Relaxed surfaces of MnCo2 (I4/mmm)

Miller indices refer to the conventional cell with roughly a = 2.9 Å, c = 8.6 Å. A slab's termination, or an adsorbate's site, needn't be the most stable one. Unless it was free, the lattice is the bulk crystal's, which may come from another functional.

A (110) slab (10 Co and 5 Mn atoms, net moment 36.8 μB), relaxed in r2SCAN:
15
Lattice="4.0341 0 0 -2.0171 4.3369 0 0 0 22.3483" pbc="T T F"
Mn 0 0 7.051
Co 2.017 1.556 7.214
Co 0 2.781 7.214
Mn 2.017 0 9.148
Co 0 1.511 9.157
Co 2.017 2.826 9.157
Mn 0 0 11.174
Co 2.017 1.523 11.174
Co 0 2.813 11.174
Mn 2.017 0 13.2
Co 0 1.511 13.191
Co 2.017 2.826 13.191
Co 2.017 1.556 15.134
Co 0 2.781 15.134
Mn 0 0 15.298

A (110) slab with C added as an adsorbate (1 C, 30 Co and 15 Mn atoms, net moment 109.6 μB), relaxed in r2SCAN with the first 27 atoms held:
46
Lattice="-6.0512 4.3369 0 -6.0512 -4.3369 0 0 0 22.3483" pbc="T T F"
Mn -8.068 0 5.801
Mn -4.034 0 5.801
Mn 0 0 5.801
Co -8.068 -2.781 5.964
Co -4.034 -2.781 5.964
Co -6.051 -1.556 5.964
Co -6.051 1.556 5.964
Co -8.068 2.781 5.964
Co -4.034 2.781 5.964
Co -6.051 -2.826 7.907
Co -8.068 -1.511 7.907
Co -4.034 -1.511 7.907
Mn -10.085 0 7.898
Mn -6.051 0 7.898
Mn -2.017 0 7.898
Co -8.068 1.511 7.907
Co -4.034 1.511 7.907
Co -6.051 2.826 7.907
Co -8.068 -2.813 9.924
Co -4.034 -2.813 9.924
Co -6.051 -1.523 9.924
Mn -8.068 0 9.924
Mn -4.034 0 9.924
Mn 0 0 9.924
Co -6.051 1.523 9.924
Co -8.068 2.813 9.924
Co -4.034 2.813 9.924
Co -6.051 -2.876 11.914
Co -8.059 -1.524 11.946
Co -4.043 -1.524 11.946
Mn -10.063 0 11.949
Mn -2.04 0 11.949
Co -8.059 1.525 11.946
Co -4.043 1.525 11.946
Co -6.051 2.876 11.914
Mn -6.051 0 11.978
Co -8.107 -2.816 13.887
Co -3.995 -2.816 13.887
Co -6.051 -1.747 13.88
Co -6.051 1.747 13.88
Co -8.107 2.816 13.887
Co -3.995 2.816 13.887
Mn -8.023 0 14.054
Mn -4.079 0 14.054
Mn 0 0 14.111
C -6.051 0 14.309

A (110) slab with O added as an adsorbate (30 Co, 15 Mn and 1 O atoms, net moment 111.6 μB), relaxed in r2SCAN with the first 27 atoms held:
46
Lattice="-6.0512 4.3369 0 -6.0512 -4.3369 0 0 0 22.3483" pbc="T T F"
Mn -8.068 0 5.801
Mn -4.034 0 5.801
Mn 0 0 5.801
Co -8.068 -2.781 5.964
Co -4.034 -2.781 5.964
Co -6.051 -1.556 5.964
Co -6.051 1.556 5.964
Co -8.068 2.781 5.964
Co -4.034 2.781 5.964
Co -6.051 -2.826 7.907
Co -8.068 -1.511 7.907
Co -4.034 -1.511 7.907
Mn -10.085 0 7.898
Mn -6.051 0 7.898
Mn -2.017 0 7.898
Co -8.068 1.511 7.907
Co -4.034 1.511 7.907
Co -6.051 2.826 7.907
Co -8.068 -2.813 9.924
Co -4.034 -2.813 9.924
Co -6.051 -1.523 9.924
Mn -8.068 0 9.924
Mn -4.034 0 9.924
Mn 0 0 9.924
Co -6.051 1.523 9.924
Co -8.068 2.813 9.924
Co -4.034 2.813 9.924
Co -6.051 -2.847 11.937
Co -8.056 -1.515 11.949
Co -4.044 -1.513 11.946
Mn -10.064 0 11.942
Mn -6.051 0 11.915
Mn -2.036 0 11.943
Co -8.056 1.515 11.949
Co -4.044 1.513 11.946
Co -6.051 2.847 11.937
Co -8.098 -2.813 13.871
Co -4.001 -2.807 13.865
Co -6.052 -1.686 13.931
Co -6.052 1.686 13.931
Co -8.098 2.813 13.871
Co -4.001 2.807 13.865
Mn -12.097 0 14.032
Mn -8.042 0 14.141
Mn -4.064 0 14.143
O -6.053 0 14.782

A (110) slab (30 Co and 15 Mn atoms, net moment 112.4 μB), relaxed in r2SCAN with the first 27 atoms held:
45
Lattice="-6.0512 4.3369 0 -6.0512 -4.3369 0 0 0 22.3483" pbc="T T F"
Mn -8.068 0 5.801
Mn -4.034 0 5.801
Mn 0 0 5.801
Co -8.068 -2.781 5.964
Co -4.034 -2.781 5.964
Co -6.051 -1.556 5.964
Co -6.051 1.556 5.964
Co -8.068 2.781 5.964
Co -4.034 2.781 5.964
Co -6.051 -2.826 7.907
Co -8.068 -1.511 7.907
Co -4.034 -1.511 7.907
Mn -10.085 0 7.898
Mn -6.051 0 7.898
Mn -2.017 0 7.898
Co -8.068 1.511 7.907
Co -4.034 1.511 7.907
Co -6.051 2.826 7.907
Co -8.068 -2.813 9.924
Co -4.034 -2.813 9.924
Co -6.051 -1.523 9.924
Mn -8.068 0 9.924
Mn -4.034 0 9.924
Mn 0 0 9.924
Co -6.051 1.523 9.924
Co -8.068 2.813 9.924
Co -4.034 2.813 9.924
Co -6.051 -2.82 11.947
Co -8.068 -1.517 11.945
Co -4.034 -1.517 11.945
Mn -10.086 0 11.947
Mn -6.051 0 11.947
Mn -2.017 0 11.947
Co -8.068 1.517 11.945
Co -4.034 1.517 11.945
Co -6.051 2.82 11.947
Co -8.068 -2.779 13.895
Co -4.035 -2.779 13.895
Co -6.051 -1.556 13.898
Co -6.051 1.556 13.898
Co -8.068 2.779 13.895
Co -4.035 2.779 13.895
Mn -8.07 0 14.042
Mn -4.033 0 14.042
Mn 0 0 14.041
